Relaxed structures: P63/mmc MoS2(0001) on I4/mmm KrF2(112)

8 cells of MoS2(0001) on 3 of KrF2(112), with [1-100] along [1-10]; the film is strained by +3.2% and +1.8% in the plane and −0.8% along its normal. The learned potential PET-MAD placed the film on the substrate, for up to three pairs of terminations. DFT then relaxed up to 6 Å on each side of the interface, with the rest of the substrate held and the rest of the film rigid, and the same atoms of each slab alone.

The interface (54 F, 27 Kr, 32 Mo and 64 S atoms), relaxed in r2SCAN+rVV10:
177
Lattice="0 5.6766 0 -12.9237 0 0 0 0 57.6" pbc="T T F"
F -9.613 0.076 6.636
F -5.305 0.076 6.636
F -0.997 0.076 6.636
Kr -10.998 0.078 7.922
Kr -6.69 0.078 7.922
Kr -2.382 0.078 7.922
F -11.786 2.919 8.986
F -7.478 2.919 8.986
F -3.17 2.919 8.986
F -12.396 0.074 9.225
F -8.088 0.074 9.225
F -3.78 0.074 9.225
Kr -8.842 2.903 10.335
Kr -4.534 2.903 10.335
Kr -0.226 2.903 10.335
F -10.081 0.055 11.16
F -5.773 0.055 11.16
F -1.465 0.055 11.16
F -10.192 2.885 11.67
F -5.884 2.885 11.67
F -1.576 2.885 11.67
Kr -11.375 0.028 12.562
Kr -7.067 0.028 12.562
Kr -2.759 0.028 12.562
F -12.216 2.838 13.572
F -7.908 2.838 13.572
F -3.6 2.838 13.572
F -12.662 0 13.963
F -8.354 0 13.963
F -4.047 0 13.963
Kr -9.35 2.838 14.835
Kr -5.042 2.838 14.835
Kr -0.735 2.838 14.835
F -10.346 0 15.707
F -6.038 0 15.707
F -1.73 0 15.707
F -10.792 2.838 16.098
F -6.484 2.838 16.098
F -2.176 2.838 16.098
Kr -11.788 0 16.97
Kr -7.48 0 16.97
Kr -3.172 0 16.97
F -12.784 2.838 17.842
F -8.476 2.838 17.842
F -4.168 2.838 17.842
F -8.922 0 18.233
F -4.614 0 18.233
F -0.306 0 18.233
Kr -9.918 2.838 19.105
Kr -5.61 2.838 19.105
Kr -1.302 2.838 19.105
F -10.914 0 19.978
F -6.606 0 19.978
F -2.298 0 19.978
F -11.36 2.838 20.368
F -7.052 2.838 20.368
F -2.744 2.838 20.368
Kr -8.027 0.003 21.246
Kr -3.722 5.657 21.242
Kr -12.326 0.005 21.253
F -9.041 2.84 22.174
F -4.737 2.825 22.155
F -0.409 2.803 22.154
F -9.443 0.018 22.523
F -5.125 5.62 22.529
F -0.808 5.66 22.537
Kr -6.157 2.805 23.418
Kr -1.82 2.79 23.424
Kr -10.456 2.867 23.44
F -11.379 0.07 24.336
F -7.08 5.649 24.256
F -2.806 5.597 24.318
F -7.565 2.768 24.704
F -3.237 2.759 24.706
F -11.861 2.886 24.725
Kr -8.493 5.518 25.543
Kr -12.821 0.172 25.587
Kr -4.246 5.554 25.573
F -1.349 0.337 26.805
F -9.894 5.349 26.822
F -5.681 5.514 26.817
S -12.426 1.382 29.393
S -9.199 1.391 29.395
S -5.968 1.393 29.397
S -2.736 1.383 29.391
S -10.822 4.218 29.399
S -7.583 4.225 29.387
S -4.345 4.221 29.397
S -1.117 4.215 29.4
Mo -10.813 0.433 30.924
Mo -7.582 0.438 30.922
Mo -4.353 0.436 30.923
Mo -1.118 0.431 30.923
Mo -12.428 3.267 30.932
Mo -9.198 3.276 30.924
Mo -5.968 3.276 30.925
Mo -2.734 3.269 30.929
S -12.428 1.378 32.459
S -9.197 1.386 32.455
S -5.968 1.387 32.455
S -2.735 1.381 32.456
S -10.812 4.222 32.46
S -7.582 4.227 32.454
S -4.352 4.224 32.456
S -1.12 4.221 32.46
S -10.811 0.422 35.596
S -7.58 0.422 35.596
S -4.349 0.422 35.596
S -1.118 0.422 35.596
S -12.426 3.261 35.596
S -9.195 3.261 35.596
S -5.964 3.261 35.596
S -2.733 3.261 35.596
Mo -12.426 1.372 37.131
Mo -9.195 1.372 37.131
Mo -5.964 1.372 37.131
Mo -2.733 1.372 37.131
Mo -10.81 4.21 37.131
Mo -7.58 4.21 37.131
Mo -4.349 4.21 37.131
Mo -1.118 4.21 37.131
S -10.811 0.422 38.667
S -7.58 0.422 38.667
S -4.349 0.422 38.667
S -1.118 0.422 38.667
S -12.426 3.26 38.667
S -9.195 3.26 38.667
S -5.964 3.26 38.667
S -2.733 3.26 38.667
S -12.425 1.375 41.743
S -9.194 1.375 41.743
S -5.964 1.375 41.743
S -2.733 1.375 41.743
S -10.81 4.213 41.743
S -7.579 4.213 41.743
S -4.348 4.213 41.743
S -1.117 4.213 41.743
Mo -10.81 0.426 43.279
Mo -7.579 0.426 43.279
Mo -4.348 0.426 43.279
Mo -1.117 0.426 43.279
Mo -12.425 3.264 43.279
Mo -9.194 3.264 43.279
Mo -5.963 3.264 43.279
Mo -2.732 3.264 43.279
S -12.425 1.375 44.816
S -9.194 1.375 44.816
S -5.963 1.375 44.816
S -2.732 1.375 44.816
S -10.81 4.213 44.816
S -7.579 4.213 44.816
S -4.348 4.213 44.816
S -1.117 4.213 44.816
S -10.811 0.426 47.855
S -7.58 0.426 47.855
S -4.349 0.426 47.855
S -1.118 0.426 47.855
S -12.427 3.264 47.855
S -9.196 3.264 47.855
S -5.965 3.264 47.855
S -2.734 3.264 47.855
Mo -12.427 1.375 49.391
Mo -9.196 1.375 49.391
Mo -5.965 1.375 49.391
Mo -2.734 1.375 49.391
Mo -10.811 4.213 49.391
Mo -7.58 4.213 49.391
Mo -4.349 4.213 49.391
Mo -1.118 4.213 49.391
S -10.811 0.426 50.925
S -7.58 0.426 50.925
S -4.349 0.426 50.925
S -1.118 0.426 50.925
S -12.426 3.264 50.925
S -9.195 3.264 50.925
S -5.964 3.264 50.925
S -2.733 3.264 50.925

The strained slab of P63/mmc MoS2(0001) alone (32 Mo and 64 S atoms), relaxed in r2SCAN+rVV10:
96
Lattice="0 5.6766 0 -12.9237 0 0 0 0 34.56" pbc="T T F"
S -12.428 1.396 6.547
S -9.197 1.396 6.547
S -5.966 1.396 6.547
S -2.735 1.396 6.547
S -10.813 4.234 6.547
S -7.582 4.234 6.547
S -4.351 4.234 6.548
S -1.12 4.234 6.547
Mo -10.813 0.446 8.077
Mo -7.582 0.446 8.077
Mo -4.351 0.446 8.077
Mo -1.12 0.446 8.077
Mo -12.428 3.284 8.077
Mo -9.197 3.284 8.077
Mo -5.966 3.284 8.077
Mo -2.735 3.284 8.077
S -12.428 1.396 9.607
S -9.197 1.396 9.607
S -5.966 1.396 9.607
S -2.735 1.396 9.607
S -10.813 4.234 9.607
S -7.582 4.234 9.607
S -4.351 4.234 9.607
S -1.12 4.234 9.607
S -10.813 0.437 12.671
S -7.582 0.437 12.671
S -4.351 0.437 12.671
S -1.121 0.437 12.671
S -12.429 3.275 12.671
S -9.198 3.275 12.671
S -5.967 3.275 12.671
S -2.736 3.275 12.671
Mo -12.428 1.386 14.206
Mo -9.198 1.386 14.206
Mo -5.967 1.386 14.206
Mo -2.736 1.386 14.206
Mo -10.813 4.225 14.206
Mo -7.582 4.225 14.206
Mo -4.351 4.225 14.206
Mo -1.12 4.225 14.206
S -10.813 0.437 15.742
S -7.582 0.437 15.742
S -4.351 0.437 15.742
S -1.121 0.437 15.742
S -12.429 3.275 15.742
S -9.198 3.275 15.742
S -5.967 3.275 15.742
S -2.736 3.275 15.742
S -12.428 1.39 18.818
S -9.197 1.39 18.818
S -5.966 1.39 18.818
S -2.735 1.39 18.818
S -10.813 4.228 18.818
S -7.582 4.228 18.818
S -4.351 4.228 18.818
S -1.12 4.228 18.818
Mo -10.812 0.441 20.354
Mo -7.581 0.441 20.354
Mo -4.35 0.441 20.354
Mo -1.119 0.441 20.354
Mo -12.428 3.279 20.354
Mo -9.197 3.279 20.354
Mo -5.966 3.279 20.354
Mo -2.735 3.279 20.354
S -12.428 1.389 21.89
S -9.197 1.389 21.89
S -5.966 1.389 21.89
S -2.735 1.389 21.89
S -10.812 4.228 21.89
S -7.581 4.228 21.89
S -4.35 4.228 21.89
S -1.119 4.228 21.89
S -10.814 0.441 24.929
S -7.583 0.441 24.929
S -4.352 0.441 24.929
S -1.121 0.441 24.929
S -12.429 3.279 24.929
S -9.198 3.279 24.929
S -5.967 3.279 24.929
S -2.736 3.279 24.929
Mo -12.429 1.39 26.465
Mo -9.198 1.39 26.465
Mo -5.967 1.39 26.465
Mo -2.736 1.39 26.465
Mo -10.814 4.228 26.465
Mo -7.583 4.228 26.465
Mo -4.352 4.228 26.465
Mo -1.121 4.228 26.465
S -10.813 0.44 27.999
S -7.582 0.44 27.999
S -4.351 0.44 27.999
S -1.12 0.44 27.999
S -12.429 3.278 27.999
S -9.198 3.278 27.999
S -5.967 3.278 27.999
S -2.736 3.278 27.999
